Relaxed structures: amorphous Si47La39Al14 oxide

A learned potential made each cell by melting and quenching, and DFT then relaxed it at 0 K.

A cell of the glass, with its volume free (Al5La15O64Si17), relaxed in r2SCAN+rVV10:
101
Lattice="11.2633 0 0 0 11.2633 0 0 0 11.2633" pbc="T T T"
La 10.076 2.932 0.21
O 4.791 7.759 0.712
O 7.749 9.803 0.715
O 4.764 3.412 0.753
O 0.811 2.251 0.947
Si 3.134 8.015 0.94
La 1.531 11.032 0.945
Si 7.864 0.17 0.965
O 6.217 0.602 1.069
Si 5.857 6.615 1.129
O 2.368 6.652 1.17
O 11.122 5.532 1.595
O 2.661 4.291 1.915
O 7.13 7.275 1.867
O 3.609 0.943 2.001
O 2.764 9.177 1.992
Si 4.266 4.208 2.055
Al 8.13 8.72 2.067
O 8.821 0.536 2.161
O 5.185 5.57 2.193
Si 5.101 0.479 2.326
O 9.861 8.744 2.297
O 9.324 3.536 2.6
Al 1.58 5.816 2.601
O 5.207 10.226 2.859
O 0.68 0.379 3.097
Al 10.353 4.973 3.144
O 0.744 7.386 3.32
La 1.763 2.42 3.389
O 5.909 1.34 3.453
O 4.442 3.459 3.518
Si 10.462 7.801 3.511
O 9.472 6.487 3.598
O 0.693 4.498 3.662
O 7.54 9.222 3.667
O 2.895 6.177 3.839
O 7.037 3.691 3.902
Si 8.605 3.135 4.017
O 5.164 8.008 4.09
Si 5.951 9.42 4.087
La 9.981 11.012 4.119
Si 5.722 2.73 4.225
La 6.746 6.268 4.233
La 2.614 8.772 4.371
O 8.631 1.739 4.753
O 10.367 8.726 4.842
O 9.472 4.289 4.861
Si 3.253 5.937 5.375
O 5.838 10.2 5.477
O 2.396 1.845 5.618
O 4.789 5.362 5.594
O 5.605 2.434 5.777
O 1.927 10.455 5.751
O 2.299 4.934 6.237
O 7.07 7.217 6.163
O 3.195 7.362 6.175
O 9.169 10.815 6.399
La 7.054 0.515 6.516
Si 9.634 4.675 6.465
Si 1.991 0.557 6.552
La 8.943 8.399 6.733
O 10.148 6.162 6.776
O 8.075 4.44 6.887
La 3.776 3.29 7.035
O 10.658 3.675 7.177
O 0.594 0.952 7.332
La 5.309 6.786 7.535
O 3.219 0.611 7.71
Al 0.314 2.517 8.11
Si 7.219 3.874 8.125
La 0.962 5.722 8.103
O 5.728 4.473 8.155
O 7.241 2.264 8.282
O 7.527 10.277 8.434
O 1.753 3.448 8.468
O 10.269 8.903 8.523
O 1.58 8.634 8.57
O 4.395 8.666 8.704
La 9.732 11.232 8.805
O 3.034 6.477 9.093
O 7.313 7.143 9.164
Si 2.978 8.097 9.247
Si 3.621 0.893 9.268
O 4.124 2.481 9.304
O 10.611 2.017 9.472
O 7.903 4.412 9.555
Si 0.24 8.787 9.558
O 5.001 0.178 9.727
La 6.23 9.465 9.965
Si 7.738 5.96 10.185
O 2.42 0.882 10.32
O 0.188 4.662 10.326
O 0.212 7.368 10.315
O 0.124 10.136 10.443
La 6.12 2.3 10.481
La 2.297 3.398 10.834
O 2.804 8.725 10.762
O 8.26 0.99 10.871
O 6.398 5.758 11.14
O 9.064 6.119 11.064
Al 10.819 6.058 11.225

A cell of the glass, with its volume free (Al5La13O61Si17), relaxed in r2SCAN+rVV10:
96
Lattice="11.0463 0 0 0 11.0463 0 0 0 11.0463" pbc="T T T"
O 9.268 10.6 0.013
O 0.219 1.183 0.234
Al 4.366 6.878 0.324
O 2.61 7.217 0.359
La 7.145 9.403 0.413
O 0.34 8.247 0.529
O 2.371 9.955 0.494
Si 1.042 2.577 0.569
O 5.017 8.448 0.552
Al 5.089 4.327 0.693
O 6.873 4.611 0.651
O 2.579 2.189 0.805
O 5.66 0.436 1.259
Al 8.246 5.447 1.254
La 0.551 6 1.308
La 7.204 2.382 1.428
O 4.666 5.94 1.839
La 11.036 10.242 1.915
O 0.54 3.008 2.091
O 4.889 3.272 2.105
O 9.183 4.18 2.09
O 7.938 6.833 2.211
La 3.743 9.073 2.485
O 8.88 9.277 2.453
O 9.336 1.557 2.586
Si 10.071 2.971 2.725
O 2.392 5.064 2.734
Si 5.588 0.308 2.899
Si 8.925 7.76 3.07
La 3.017 2.815 3.215
Si 3.768 5.798 3.225
O 10.434 7.163 3.179
O 1.572 9.162 3.207
O 6.104 9.845 3.168
O 4.038 0.52 3.366
O 6.655 1.298 3.574
O 3.39 7.219 3.833
O 1.6 0.888 3.935
O 10.491 3.385 4.237
O 10.387 10.577 4.344
O 4.507 4.866 4.391
O 8.179 8.029 4.535
La 8.082 10.677 4.5
Al 3.046 0.166 4.927
Si 0.533 0.328 5.025
La 1.281 7.934 5.042
O 3.846 9.672 5.035
O 6.906 5.797 5.24
O 8.623 2.04 5.517
Si 10.07 2.707 5.624
Si 5.595 4.869 5.648
Si 7.167 7.348 5.634
O 5.766 8.123 5.696
O 3.382 1.588 5.915
O 1.496 5.553 5.943
O 1.556 10.459 5.915
O 0.048 1.508 6.046
O 6.085 3.368 6.017
Si 4.403 8.797 6.279
O 10.209 6.565 6.407
Al 7.247 2.163 6.59
O 6.888 0.386 6.726
O 10.298 3.924 6.674
Si 0.156 5.323 6.79
O 3.215 7.821 6.757
O 10.378 9.086 6.856
O 5.014 5.526 7.007
O 7.951 7.726 7.005
Si 9.559 7.788 7.308
Si 3.464 1.938 7.506
O 4.852 9.844 7.454
O 3.423 3.492 7.908
Si 5.854 11.033 7.949
O 4.98 1.423 8.062
O 7.785 2.775 8.107
La 2.909 5.811 8.069
La 0.758 10.478 8.232
O 0.539 5.308 8.351
O 2.513 1.013 8.467
La 6.049 4.087 8.758
O 10.24 1.046 8.932
O 8.15 5.365 8.863
O 9.688 7.541 8.908
La 9.799 3.68 9.134
O 1.755 8.645 9.268
O 6.26 10.756 9.478
Si 8.627 6.627 9.758
O 4.53 5.47 10.346
O 7.444 7.476 10.377
La 4.088 0.904 10.515
Si 9.782 0.944 10.475
O 5.285 2.862 10.616
O 8.87 2.238 10.813
O 0.661 3.867 10.752
Si 1.784 8.577 10.867
O 9.443 5.87 11.022

A cell of the glass, with its volume free (Al5La15O64Si17), relaxed in r2SCAN+rVV10:
101
Lattice="11.1685 0 0 0 11.1685 0 0 0 11.1685" pbc="T T T"
O 2.731 2.127 0.055
La 8.833 8.336 0.081
O 7.136 2.207 0.187
O 9.774 2.048 0.317
O 0.235 8.512 0.325
Al 10.384 0.401 0.494
O 8.965 10.591 0.535
O 0.712 3.698 0.592
O 7.793 6.246 0.587
La 5.443 7.147 0.554
La 6.594 11.083 0.746
Si 11.022 5.076 0.871
O 2.467 10.569 1.092
O 4.852 5.005 1.345
O 3.313 8.083 1.396
O 0.84 6.125 1.69
O 9.788 4.671 1.813
Al 0.162 7.724 1.937
O 11.091 0.55 2.103
Si 2.536 9.307 2.089
O 4.88 0.287 2.392
La 2.425 1.479 2.375
O 9.67 7.855 2.39
O 7.516 9.955 2.666
La 10.079 2.569 2.859
Si 4.699 4.678 2.93
O 1.132 8.835 2.854
O 3.773 3.322 3.037
La 8.317 5.913 3.322
O 6.504 7.623 3.405
O 0.989 2.826 3.575
O 6.161 4.815 3.636
O 3.201 9.813 3.558
La 9.858 10.082 3.634
O 3.804 5.783 3.803
Si 4.536 10.759 3.772
Si 6.927 9.116 3.887
O 8.7 0.984 4.11
O 5.58 9.818 4.55
La 2.038 4.49 4.588
O 10.47 5.703 4.645
O 8.453 3.471 4.677
O 3.876 0.693 4.802
O 6.228 1.833 4.798
Si 7.83 1.992 5.006
O 8.036 9.169 5.074
O 0.266 11.152 5.239
O 10.736 8.438 5.389
La 5.479 6.482 5.463
Si 4.879 1.656 5.697
O 7.795 6.422 5.743
Si 10.911 6.84 5.69
O 1.401 6.762 5.813
La 1.819 9.306 5.769
O 4.069 3.052 5.934
O 8.091 1.828 6.642
Si 0.145 0.536 6.764
O 0.104 2.166 6.922
O 6.128 4.407 6.869
La 8.434 4.559 6.861
O 3.799 5.397 6.939
O 1.532 4.367 6.972
O 5.198 0.968 7.08
O 10.14 6.623 7.131
Si 4.598 3.997 7.225
O 3.267 7.846 7.171
La 8.336 8.358 7.23
Al 2.244 6.176 7.3
O 9.85 0.018 7.387
O 5.943 7.902 7.481
O 1.416 11.013 7.498
Si 8.482 0.779 7.844
Si 0.571 3.427 7.857
O 7.366 10.793 8.135
Si 4.513 8.238 8.212
O 10.447 4.3 8.294
O 4.437 9.863 8.396
Al 5.628 11.166 8.435
O 4.33 3.251 8.586
O 1.143 6.434 8.633
Al 10.547 6.049 8.852
O 8.63 1.717 9.145
O 1.244 2.79 9.219
O 8.615 6.362 9.158
O 10.192 8.738 9.22
O 1.785 9.089 9.534
O 4.25 7.48 9.626
La 2.718 0.084 9.716
O 5.13 0.67 9.987
O 6.212 5.294 9.993
Si 0.281 9.355 10.037
O 8.557 4.066 10.239
Si 7.774 5.483 10.299
O 0.225 10.966 10.354
O 2.79 4.654 10.462
Si 8.518 2.494 10.584
Si 1.857 3.375 10.628
La 2.169 6.917 10.646
La 5.028 3.343 10.699
O 10.761 5.877 10.658
O 6.643 8.95 11.042

A cell of the glass, with its volume free (Al6La14O64Si17), relaxed in r2SCAN+rVV10:
101
Lattice="11.1402 0 0 0 11.1402 0 0 0 11.1402" pbc="T T T"
La 9.277 9.387 0.036
Si 4.275 7.283 0.333
O 2.198 10.498 0.315
Al 10.523 2.022 0.408
Si 2.156 2.926 0.368
O 3.593 2.247 0.606
O 2.775 6.732 0.733
La 5.464 3.622 1.042
Si 1.09 9.608 1.1
La 4.285 11.11 1.089
O 10.329 6.424 1.315
O 7.782 3.598 1.394
La 7.499 6.529 1.547
O 1.645 3.72 1.68
O 4.986 7.66 1.733
O 10.936 10.391 1.663
O 8.01 8.752 1.886
O 9.965 2.199 2.043
O 1.95 8.921 2.329
O 5.432 1.755 2.427
Si 8.518 2.772 2.562
O 7.886 1.198 2.86
O 5.897 5.232 2.866
Si 10.544 6.106 2.9
O 6.008 10.458 3.041
O 3.12 0.008 3.16
O 10.969 4.569 3.209
La 2.997 6.725 3.164
Si 1.17 3.648 3.256
Al 7.108 9.107 3.337
Si 6.366 0.866 3.38
O 9.035 6.258 3.511
Si 2.294 9.892 3.621
La 10.135 0.365 3.691
O 0.477 7.048 3.707
O 0.952 2.152 3.79
O 6.613 7.539 3.948
O 8.47 3.393 4.018
O 2.354 4.536 3.961
Si 5.986 6.054 4.302
O 0.891 10.2 4.399
O 8.198 9.855 4.535
O 3.116 8.836 4.594
O 4.495 6.117 4.892
O 6.31 1.209 5.003
Al 8.615 6.152 5.207
O 7.034 5.427 5.382
O 3.84 2.045 5.494
O 10 1.449 5.683
La 1.605 1.163 5.836
O 9.105 7.749 5.805
La 0.443 8.134 5.801
Si 8.467 9.237 6.027
Si 5.028 1.136 6.068
La 3.293 4.335 6.085
La 8.359 2.757 6.17
O 9.683 5.194 6.232
Al 3.551 9.358 6.24
O 2.159 6.7 6.396
O 4.6 10.74 6.367
O 1.365 3.313 6.546
O 9.852 10.06 6.5
O 1.969 9.805 6.859
O 7.309 9.339 7.095
O 5.601 1.809 7.465
O 4.079 8.211 7.467
Si 9.781 5.292 7.846
Si 2.928 7.055 7.788
O 0.33 0.669 7.943
Si 10.095 10.944 7.885
O 8.794 0.768 8.249
O 3.051 1.987 8.32
O 9.006 3.918 8.336
O 3.618 5.649 8.26
O 8.954 6.575 8.443
O 0.108 5.329 8.485
O 6.309 6.065 8.514
La 0.818 2.987 8.71
Si 4.582 1.939 8.848
O 1.874 7.604 8.886
La 5.874 9.469 8.876
O 10.362 9.784 8.995
La 1.659 9.939 9.214
Al 4.978 5.191 9.259
Si 7.607 6.482 9.363
O 5.031 3.429 9.483
O 4.824 0.574 9.723
Si 8.241 0.889 9.829
O 7.553 2.318 10.051
Al 8.586 3.74 10.112
O 7.483 7.848 10.224
O 7.419 10.698 10.196
O 2.128 4.081 10.362
O 4.342 8.54 10.441
O 7.853 5.292 10.486
O 10.206 3.499 10.671
La 0.835 6.15 10.68
O 9.57 0.752 10.782
O 5.016 5.87 10.91
O 1.053 1.795 11.087
O 0.522 8.59 11.109

A cell of the glass, with its volume free (Al5La15O66Si18), relaxed in r2SCAN+rVV10:
104
Lattice="11.5301 0 0 0 11.5301 0 0 0 11.5301" pbc="T T T"
O 9.656 0.133 0.064
O 4.632 1.796 0.182
Si 11.248 0.068 0.421
O 10.28 5.692 0.374
La 1.905 8.803 0.595
O 8.004 7.679 0.663
O 0.205 1.559 0.8
O 3.43 10.679 0.791
Si 6.472 8.135 1.115
O 2.078 3.328 1.377
O 0.157 10.582 1.563
O 1.709 6.502 1.688
Si 0.811 2.556 1.917
O 5.856 6.894 1.961
O 6.361 9.402 2.12
La 7.83 11.364 2.082
La 3.643 1.108 2.211
La 8.998 6 2.194
O 11.103 3.448 2.492
O 9.486 9.581 2.596
O 9.084 1.629 2.712
O 6.042 1.236 2.827
O 0.913 8.557 2.882
Si 0.932 6.929 3.028
Al 11.228 9.818 3.122
O 1.328 1.659 3.235
O 10.97 6.304 3.249
Si 9.915 2.74 3.425
O 9.239 4.104 3.992
O 8.108 7.645 3.971
La 5.681 7.771 4.032
O 3.348 11.29 4.026
Si 8.979 9.004 4.059
Si 6.033 2.077 4.206
O 4.454 2.688 4.178
O 0.024 11.127 4.313
O 1.696 6.364 4.35
O 6.904 3.369 4.497
Si 0.581 1.09 4.617
O 10.818 2.167 4.705
O 10.469 8.823 4.678
O 8.165 10.287 4.66
O 3.429 8.694 4.786
O 5.529 9.961 4.934
La 0.124 4.676 5.128
Si 3.904 10.234 5.058
O 6.315 0.983 5.401
Si 4.006 3.599 5.466
O 4.719 5.1 5.497
O 2.432 3.857 5.609
Al 8.212 3.989 5.566
Al 6.836 10.858 5.615
O 1.261 1.153 6.047
O 7.276 5.559 6.06
La 2.662 7.083 6.245
O 9.726 4.668 6.423
Si 5.769 5.716 6.621
La 11.238 9.958 6.565
O 3.699 10.739 6.626
O 8.238 2.628 6.738
O 5.144 7.208 6.696
O 4.559 2.831 6.78
O 0.215 6.537 6.985
O 9.277 8.92 7.212
O 1.82 9.059 7.34
O 7.04 10.768 7.342
La 9.123 6.617 7.512
O 0.624 4.037 7.601
La 6.5 1.636 7.764
La 2.425 2.405 7.801
Si 2.864 10.167 7.901
O 5.723 5.126 8.152
Si 0.778 5.555 8.173
Al 7.97 9.541 8.205
O 10.818 11.421 8.249
La 9.952 2.899 8.282
O 2.308 5.96 8.511
O 1.988 11.422 8.52
O 7.164 8.033 8.716
O 8.251 4.532 8.908
O 3.843 9.577 9.046
Si 0.515 0.31 9.184
O 4.523 1.384 9.2
O 0.542 1.909 9.301
O 8.464 1.337 9.395
Si 6.756 4.721 9.431
La 4.662 7.294 9.386
O 11.295 5.524 9.484
O 8.44 10.174 9.749
O 9.329 7.185 9.888
O 6.073 3.345 9.99
O 3.4 3.648 10.056
Si 4.597 2.603 10.326
Si 8.449 0.099 10.432
O 6.632 6.004 10.404
Al 7.642 7.569 10.402
Si 10.649 6.609 10.637
O 0.529 11.072 10.632
La 4.939 10.959 10.776
O 0.308 7.64 10.901
O 3.258 7.122 11.065
O 5.973 8.516 11.11
La 2.037 5.221 11.324
O 7.123 0.149 11.388

A cell of the glass, with its volume free (Al5La15O66Si18), relaxed in r2SCAN+rVV10:
104
Lattice="11.3771 0 0 0 11.3771 0 0 0 11.3771" pbc="T T T"
Al 4.152 4.512 0.108
Si 4.583 7.606 0.094
O 3.756 6.198 0.228
O 8.392 3.767 0.266
O 3.428 8.739 0.273
La 3.145 11.271 0.412
O 9.422 11.274 0.525
O 6.63 1.422 0.902
La 10.671 3.67 1.011
La 1.456 6.825 1.157
O 10.898 8.366 1.202
O 5.657 7.681 1.303
O 8.309 7.68 1.309
O 10.432 5.896 1.593
O 2.074 1.626 1.721
O 3.974 3.721 1.707
O 5.171 10.671 1.744
O 1.514 4.309 1.938
Si 9.816 7.371 1.892
Si 9.283 0.104 2.113
Si 6.234 0.429 2.125
La 6.399 3.562 2.171
Si 6.974 7.401 2.246
Si 2.535 3.072 2.27
O 2.315 10.293 2.409
O 9.571 1.719 2.462
O 7.707 11.18 2.612
O 7.009 5.884 2.775
O 2.873 7.162 2.877
O 5.644 1.469 3.198
La 4.173 9.044 3.215
O 10.164 10.715 3.216
O 6.799 8.48 3.438
O 9.694 7.626 3.511
O 8.13 3.489 3.664
La 1.37 0.253 3.812
O 10.808 3.372 3.812
Si 9.382 2.554 3.892
O 2.74 2.877 3.88
La 3.308 5.336 4.138
O 5.343 4.079 4.424
O 0.427 5.841 4.533
La 8.348 9.765 4.635
O 4.952 6.861 4.792
Al 10.895 7.344 4.755
O 3.591 11.113 4.82
O 0.586 8.729 4.883
Si 11.019 4.504 5.05
La 7.35 5.274 5.11
La 4.717 1.937 5.239
O 9.2 1.686 5.257
O 6.875 0.481 5.565
O 9.558 4.785 5.59
O 5.282 9.214 5.942
O 0.634 3.703 6.04
Si 5.401 7.616 6.124
Si 7.863 1.532 6.248
O 9.925 7.467 6.21
O 0.942 10.999 6.225
Si 1.069 9.393 6.265
Al 3.887 10.216 6.267
O 7.109 2.993 6.533
O 2.637 9.006 6.533
O 2.98 4.768 6.642
O 6.894 7.23 6.622
O 2.61 2.066 6.657
O 9.154 10.074 6.687
Si 1.945 3.483 6.92
O 4.376 7.072 7.314
O 0.391 8.757 7.624
O 8.382 1.018 7.729
Si 10.623 7.524 7.66
Si 3.872 5.591 7.797
O 5.205 1.795 7.949
O 0.073 6.164 7.93
O 3.913 10.869 7.881
Al 6.158 3.243 8.035
Si 9.061 10.887 8.034
O 5.167 4.68 8.057
La 1.194 0.756 8.419
O 1.435 3.465 8.472
O 10.425 11.256 8.832
Si 4.478 0.683 8.887
O 2.782 6.029 8.898
La 7.347 7.788 8.936
O 9.704 7.925 8.927
La 2.907 8.648 9.105
O 8.11 10.198 9.185
Al 1.052 6.096 9.333
O 7.199 3.178 9.419
O 3.143 1.177 9.645
O 7.708 5.782 9.858
O 5.449 0.073 10.016
O 5.19 7.838 9.992
O 1.561 10.369 10.032
Si 1.534 3.485 10.126
O 1.082 7.604 10.218
La 7.638 0.891 10.343
O 3.067 3.64 10.52
Si 7.361 4.388 10.541
La 10.795 9.492 10.504
O 0.753 4.89 10.571
O 0.578 2.316 10.65
O 5.879 4.435 11.28
